Relaxed structures from a DFT study of S on O's site next to S on O's site in SiO2 (P3221)

They can include metastable forms, forms that only their symmetry keeps from distorting, and reference structures, such as a clean host or a free molecule. Many lattices were held, and may come from another functional. Learned potentials proposed many of the starting structures, and made any amorphous part.

A supercell with the defect (94 O, 2 S and 48 Si atoms), relaxed in r2SCAN:
144
Lattice="-12.2981 4.2602 0 -2.4596 -12.7805 0 7.3788 4.2602 10.8321" pbc="T T T"
Si -6.021 -10.468 0.001
Si -10.994 -1.991 0.024
Si -6.061 -1.997 0.029
Si -1.206 -1.98 0.058
O -7.08 -6.121 0.485
O -4.55 -10.307 0.633
O -2.153 -6.066 0.599
O -11.963 -6.032 0.599
O -12.032 2.678 0.593
O -4.599 -1.776 0.673
O -9.533 -1.735 0.66
O -7.084 2.454 0.679
O -9.521 -6.837 1.14
O -9.59 1.806 1.104
O -4.585 1.773 1.131
O -2.105 -11.063 1.163
O -4.623 -6.731 1.179
O -11.99 -2.51 1.191
O -7.075 -2.493 1.184
O -2.141 -2.552 1.252
Si -6.125 -6.514 1.725
Si -11.047 2.083 1.729
Si -3.567 -10.83 1.8
Si -10.982 -6.573 1.766
Si -1.166 -6.522 1.795
Si -8.531 -2.231 1.829
Si -6.035 1.976 1.812
Si -3.613 -2.27 1.86
O 0.59 -3.559 2.224
O -11.549 -7.942 2.4
O -1.669 0.583 2.439
O -6.606 -7.866 2.455
O -1.693 -7.883 2.476
O -9.075 -3.611 2.46
O -4.169 -3.64 2.507
O -6.5 0.586 2.49
O -6.205 -5.288 2.776
O -10.89 -5.467 2.934
O -1.138 -5.353 2.915
O -3.509 -9.72 2.968
O 1.356 -1.163 2.985
O -8.438 -1.097 2.974
O -3.553 -1.132 3.007
O -5.971 3.103 2.968
Si -5.254 -4.242 3.542
Si -0.261 -4.13 3.477
Si -7.527 -8.513 3.614
Si -2.632 -8.538 3.615
Si -9.988 -4.31 3.59
Si -7.494 0.027 3.642
Si -2.622 0.032 3.624
Si -10.011 4.266 3.601
O -1.176 -2.965 4.142
O -3.66 -7.453 4.223
O -6.136 -3.058 4.193
O -8.383 1.235 4.234
O -3.563 1.194 4.233
O 1.352 1.166 4.221
O -8.5 -7.405 4.265
O -11 -3.243 4.261
O -4.501 -5.008 4.738
O -1.701 -9.121 4.8
O -9.036 -4.903 4.753
O -1.683 -0.514 4.823
O -9.067 3.694 4.782
O -4.121 3.683 4.788
S 1.221 -4.507 4.907
O -6.648 -0.602 4.872
Si -8.536 -6.28 5.423
Si -3.783 -6.31 5.353
Si -6.057 -2.002 5.417
Si -1.15 -1.925 5.395
Si -8.506 2.324 5.424
Si -3.614 2.291 5.424
Si 1.291 2.264 5.41
Si 1.437 -6.48 5.498
S -1.943 -5.509 5.889
O -4.54 -1.797 5.926
O -9.343 -2.154 6.035
O 0.326 -1.744 6.019
O 2.76 2.496 6.031
O -7.072 -6.057 6.059
O -2.15 2.509 6.064
O -7.055 2.572 6.08
O -4.632 -6.879 6.601
O -2.109 -2.423 6.597
O 2.802 -2.439 6.603
O 0.305 1.747 6.584
O -4.615 1.794 6.597
O -7.079 6.041 6.602
O 0.499 -6.983 6.722
O -6.886 -2.559 6.694
Si -6.084 -6.558 7.237
Si -3.602 -2.237 7.171
Si 1.313 -2.239 7.205
Si -6.076 2.025 7.244
Si -1.156 1.984 7.226
Si 3.752 2.034 7.219
Si -0.956 -6.632 7.345
Si -8.376 -2.41 7.294
O -1.683 -7.977 7.837
O -4.118 -3.617 7.822
O 0.807 -3.609 7.9
O -6.608 0.633 7.862
O -1.693 0.603 7.859
O 3.241 0.66 7.885
O -4.181 4.869 7.902
O -8.856 -3.755 8.037
O 3.852 -5.434 8.337
O -3.633 -1.093 8.318
O 3.799 3.196 8.344
O -5.96 -5.416 8.368
O 1.346 -1.098 8.351
O -6.036 3.116 8.438
O -1.089 3.08 8.415
O -0.821 -5.611 8.587
Si -5.031 -4.256 8.99
Si -7.539 -0.019 9.012
Si -2.658 -0.005 9.004
Si 2.299 0.012 9.024
Si -0.152 4.231 9.039
Si 2.292 -8.503 9.065
Si -0.063 -4.276 9.083
Si -5.108 4.267 9.079
O 1.405 -7.265 9.604
O -1.159 -3.217 9.614
O -5.987 -3.135 9.645
O 3.792 -3.167 9.67
O 1.372 1.146 9.697
O -3.547 1.155 9.685
O -6.027 5.429 9.719
O -1.071 5.399 9.658
O -4.067 -4.861 10.142
O -1.747 -0.696 10.145
O -6.603 -0.642 10.177
O 3.239 -0.643 10.164
O -4.158 3.65 10.228
O 0.801 3.649 10.21
O 0.905 -4.752 10.292
O 5.496 3.622 10.33
Si -1.196 -2.078 10.759
Si -6.053 -2.02 10.81
Si 3.751 -2.025 10.816
Si -1.143 6.528 10.815
